Relaxed structures from a DFT study of atomic H adsorbed on Si-terminated C54-TiSi2(111)

They can include metastable forms and reference structures, such as a clean host or a free molecule. Learned potentials proposed many of the starting structures, and made any amorphous part.

A slab (HSi48Ti24), relaxed in rev-vdW-DF2 with the first 30 atoms held:
73
Lattice="11.8869 0 0 -3.2621 11.4608 0 0 0 20" pbc="T T F"
Si 0.07 2.651 6
Si 6.014 2.651 6
Si 2.945 6.471 6
Si 8.889 6.471 6
Si -0.123 10.292 6
Si 5.82 10.292 6
Si 3.042 1.896 6.934
Si 8.986 1.896 6.934
Si -0.026 5.716 6.934
Si 5.917 5.716 6.934
Si 2.849 9.536 6.934
Si 8.792 9.536 6.934
Ti 5.072 0.384 7.256
Ti 11.016 0.384 7.256
Ti 2.004 4.204 7.256
Ti 7.947 4.204 7.256
Ti -1.065 8.024 7.256
Ti 4.879 8.024 7.256
Ti -0.968 3.448 8.19
Ti 4.975 3.448 8.19
Ti 1.907 7.269 8.19
Ti 7.85 7.269 8.19
Ti -1.162 11.089 8.19
Ti 4.782 11.089 8.19
Si 1.062 1.936 8.512
Si 7.005 1.936 8.512
Si 3.937 5.757 8.512
Si 9.88 5.757 8.512
Si 0.868 9.577 8.512
Si 6.812 9.577 8.512
Si 3.994 1.212 9.458
Si 9.938 1.212 9.459
Si 0.922 5.033 9.458
Si 6.875 5.03 9.461
Si -2.136 8.858 9.451
Si 3.796 8.863 9.451
Si 2.91 3.448 9.727
Si 8.868 3.46 9.742
Si -0.138 7.281 9.738
Si 5.766 7.275 9.731
Si 2.724 11.101 9.734
Si 8.67 11.098 9.733
Si -0.056 2.702 10.538
Si 5.899 2.692 10.536
Si 2.829 6.528 10.536
Si 8.81 6.532 10.512
Si -0.241 10.347 10.538
Si 5.705 10.336 10.534
Ti 1.988 1.186 11.124
Ti 7.934 1.178 11.136
Ti -1.074 5.008 11.145
Ti 4.852 4.981 11.086
Ti 1.798 8.823 11.136
Ti 7.761 8.82 11.114
Ti 4.924 0.454 11.898
Ti 10.876 0.46 11.893
Ti 1.851 4.276 11.891
Ti 7.8 4.279 11.904
Ti -1.213 8.106 11.887
Ti 4.74 8.086 11.945
Si 9.741 2.748 12.264
Si 3.798 2.756 12.257
Si 0.723 6.578 12.278
Si 6.634 6.554 12.267
Si -2.338 10.4 12.27
Si 3.605 10.388 12.256
Si 0.193 2.619 12.898
Si 6.132 2.627 12.893
Si 3.049 6.434 12.897
Si 8.97 6.473 12.874
Si -0.003 10.261 12.897
Si 5.932 10.292 12.89
H 5.749 7.326 13.405

A slab (HSi48Ti24), relaxed in rev-vdW-DF2 with the first 30 atoms held:
73
Lattice="11.8869 0 0 -3.2621 11.4608 0 0 0 20" pbc="T T F"
Si 0.07 2.651 6
Si 6.014 2.651 6
Si 2.945 6.471 6
Si 8.889 6.471 6
Si -0.123 10.292 6
Si 5.82 10.292 6
Si 3.042 1.896 6.934
Si 8.986 1.896 6.934
Si -0.026 5.716 6.934
Si 5.917 5.716 6.934
Si 2.849 9.536 6.934
Si 8.792 9.536 6.934
Ti 5.072 0.384 7.256
Ti 11.016 0.384 7.256
Ti 2.004 4.204 7.256
Ti 7.947 4.204 7.256
Ti -1.065 8.024 7.256
Ti 4.879 8.024 7.256
Ti -0.968 3.448 8.19
Ti 4.975 3.448 8.19
Ti 1.907 7.269 8.19
Ti 7.85 7.269 8.19
Ti -1.162 11.089 8.19
Ti 4.782 11.089 8.19
Si 1.062 1.936 8.512
Si 7.005 1.936 8.512
Si 3.937 5.757 8.512
Si 9.88 5.757 8.512
Si 0.868 9.577 8.512
Si 6.812 9.577 8.512
Si 3.995 1.211 9.456
Si 9.94 1.204 9.457
Si 0.917 5.017 9.453
Si 6.878 5.03 9.458
Si -2.142 8.85 9.461
Si 3.805 8.854 9.455
Si 8.867 3.448 9.735
Si 2.913 3.457 9.729
Si -0.149 7.268 9.725
Si 5.796 7.264 9.741
Si 2.725 11.096 9.729
Si 8.671 11.091 9.732
Si -0.062 2.693 10.547
Si 5.901 2.695 10.542
Si 8.772 6.519 10.535
Si -0.253 10.346 10.539
Si 5.696 10.326 10.545
Si 2.834 6.554 10.551
Ti 1.989 1.185 11.127
Ti 7.938 1.177 11.123
Ti -1.073 5.005 11.136
Ti 4.867 5.004 11.109
Ti 1.787 8.841 11.104
Ti 7.737 8.814 11.129
Ti 4.931 0.443 11.895
Ti 10.87 0.442 11.898
Ti 1.873 4.252 11.919
Ti 7.808 4.267 11.898
Ti -1.192 8.085 11.898
Ti 4.731 8.085 11.907
Si 3.826 2.731 12.239
Si 0.807 6.595 12.224
Si 9.761 2.748 12.265
Si 6.67 6.56 12.29
Si -2.322 10.385 12.258
Si 3.618 10.387 12.259
Si 0.212 2.605 12.91
Si 6.157 2.602 12.905
Si 3.165 6.278 12.875
Si 9.015 6.431 12.889
Si 0.018 10.247 12.897
Si 5.955 10.259 12.907
H 3.928 7.472 13.623
